Relaxed surfaces of PbCdGa6Ag8Mg16S32 (P-42m)

Miller indices refer to the conventional cell with roughly a = 11.5 Å, c = 10.8 Å. A slab's termination, or an adsorbate's site, needn't be the most stable one. Unless it was free, the lattice is the bulk crystal's, which may come from another functional.

A (221) slab (24 Ag, 3 Cd, 18 Ga, 48 Mg, 3 Pb and 96 S atoms), relaxed in r2SCAN with the first 68 atoms held:
192
Lattice="16.2926 0 0 8.1463 23.2519 0 0 0 25.865" pbc="T T F"
S 8.146 10.365 10.835
S 16.293 21.943 10.827
S 4.069 10.39 11.025
S 12.224 10.39 11.025
Ag 4.073 5.918 11.326
Ga 8.146 5.895 11.317
Ag 12.219 5.918 11.326
Ga 16.293 5.895 11.317
Ag 8.146 17.544 11.326
Ag 16.293 17.544 11.326
Ga 12.22 17.567 11.335
Ga 20.366 17.567 11.335
S 6.277 7.126 11.767
S 10.016 7.126 11.767
S 14.423 7.119 11.786
S 18.162 7.119 11.786
S 10.346 18.815 11.801
S 14.072 18.805 11.798
S 18.513 18.805 11.798
S 22.239 18.815 11.801
Mg 2.072 2.737 12.246
Mg 14.221 2.737 12.246
Mg 6.084 2.687 12.304
Mg 10.209 2.687 12.304
Mg 14.23 14.321 12.283
Mg 18.355 14.321 12.283
Mg 6.074 14.321 12.359
Mg 10.218 14.321 12.359
S 8.146 4.008 12.589
S 16.293 3.99 12.605
S 12.21 15.684 12.626
S 20.376 15.684 12.626
S 4.063 3.941 12.939
S 12.229 3.941 12.939
S 8.146 15.502 12.91
S 16.293 15.504 12.934
Ga 4.073 11.017 13.233
Ga 12.219 11.017 13.233
Ag 16.293 11.117 13.155
Pb 8.146 22.643 13.233
Ag 12.328 22.582 13.21
Cd 16.293 22.643 13.233
Ag 20.258 22.582 13.21
Ag 8.146 11.041 13.358
S 2.055 0.751 13.742
S 14.237 0.751 13.742
S 5.922 12.29 13.714
S 10.371 12.29 13.714
S 14.068 12.293 13.706
S 18.517 12.293 13.706
S 6.138 0.795 13.758
S 10.155 0.795 13.758
Mg 6.121 7.726 14.149
Mg 10.172 7.726 14.149
Mg 14.195 7.705 14.131
Mg 18.39 7.705 14.131
Mg 10.244 19.306 14.197
Mg 14.267 19.334 14.198
Mg 18.318 19.334 14.198
Mg 22.342 19.306 14.197
S 4.077 9.095 14.488
S 12.215 9.095 14.488
S 8.146 8.89 14.642
S 16.293 8.951 14.615
S 16.293 20.536 14.589
S 8.146 20.564 14.65
S 12.224 20.589 14.84
S 20.361 20.589 14.84
S 12.223 2.374 7.279
S 10.003 20.403 7.835
S 22.573 20.413 7.831
S 18.167 20.491 7.849
S 14.096 8.829 7.946
S 14.398 20.48 7.87
S 5.986 8.711 8.011
S 18.467 8.662 7.973
S 10.315 8.86 7.986
Ga 8.129 19.305 8.037
Ag 12.227 19.38 7.993
Ga 16.295 19.425 8.039
Ag 20.342 19.399 7.992
Ga 4.089 7.661 8.081
Ga 12.202 7.773 8.117
S 4.091 5.391 8.184
Ag 8.207 7.571 8.21
Ag 16.216 7.565 8.186
Mg 10.517 3.898 8.431
Mg 13.905 3.89 8.43
S 8.144 17.088 8.421
S 16.289 17.188 8.357
S 12.213 5.622 8.686
Pb 8.16 12.092 8.854
S 8.302 5.196 9.048
Mg 2.101 4.495 9.119
S 16.141 5.189 9.065
S 12.189 17.099 9.054
S 20.392 17.108 9.051
Ga 12.215 1.158 9.246
Mg 6.054 4.512 9.196
Mg 6.178 15.975 9.232
Mg 10.106 15.971 9.226
Mg 14.351 16.139 9.26
Mg 18.231 16.156 9.281
S 2.199 2.139 9.793
S 5.952 2.154 9.815
S 14.269 13.884 9.834
S 18.308 13.889 9.834
Ag 8.121 0.935 9.947
Ag 16.349 0.873 9.88
S 6.304 13.76 9.924
S 9.999 13.76 9.923
Ga 4.09 0.987 10.01
S 10.26 2.114 9.99
S 14.223 2.074 9.963
Cd 16.288 12.519 9.965
Ag 12.158 12.616 9.999
Ag 20.427 12.645 10.022
Mg 10.217 20.726 10.258
Mg 14.285 20.805 10.323
Mg 22.252 20.822 10.26
Mg 18.392 20.909 10.31
Mg 14.22 9.145 10.401
Mg 6.12 9.189 10.438
Mg 18.366 9.161 10.381
S 20.369 22.359 10.365
Mg 10.178 9.168 10.456
S 12.204 22.152 10.612
S 16.299 10.262 10.721
S 8.136 21.841 10.747
Ag 8.487 4.161 14.995
Ag 16.062 4.184 15
Ga 12.231 4.471 15.21
Ga 8.166 16.052 15.225
Ga 4.078 4.478 15.269
Ga 16.288 16.069 15.282
Ag 12.233 15.845 15.422
Ag 20.366 15.893 15.384
S 2.195 5.719 15.505
S 5.942 5.698 15.483
S 6.26 17.297 15.539
S 10.07 17.295 15.531
S 10.4 5.769 15.595
S 14.099 5.763 15.595
S 14.38 17.298 15.575
S 18.197 17.301 15.58
Mg 6.108 1.302 16.21
Mg 10.161 1.347 16.219
Mg 10.251 12.791 16.233
Mg 14.163 12.839 16.198
Mg 18.418 12.91 16.203
Mg 6.108 12.871 16.259
Mg 2.035 1.356 16.36
Mg 14.298 1.422 16.388
S 16.282 14.132 16.382
S 8.189 14.181 16.393
S 4.072 2.69 16.577
S 12.228 2.709 16.559
Ag 4.354 10.161 16.812
S 8.068 2.658 16.919
S 12.214 13.949 16.939
S 20.396 13.999 16.906
S 16.377 2.752 16.998
Ga 12.174 21.379 17.109
Ga 20.418 21.421 17.093
Cd 8.063 9.209 17.232
Pb 16.359 9.511 17.17
Ag 16.304 21.358 17.192
Mg 7.319 4.993 17.374
Mg 17.074 5.129 17.369
S 10.255 22.486 17.441
S 22.342 22.529 17.435
S 10.08 10.738 17.534
Ag 8.129 21.075 17.53
S 14.075 22.5 17.493
S 18.511 22.534 17.493
S 14.198 10.725 17.565
S 18.43 10.839 17.626
Mg 10.107 18.417 17.72
Mg 22.489 18.436 17.721
Mg 14.366 18.595 17.681
Mg 18.243 18.611 17.68
Mg 13.976 6.756 17.837
S 6.363 10.974 17.772
Mg 10.328 6.653 17.917
Ag 12.083 9.457 17.952
S 12.203 19.411 18.289
S 20.399 19.451 18.281
S 16.264 7.158 18.422
S 8.072 6.943 18.473
S 8.155 18.975 18.842
S 16.301 19.331 18.752
S 12.182 7.292 19.159
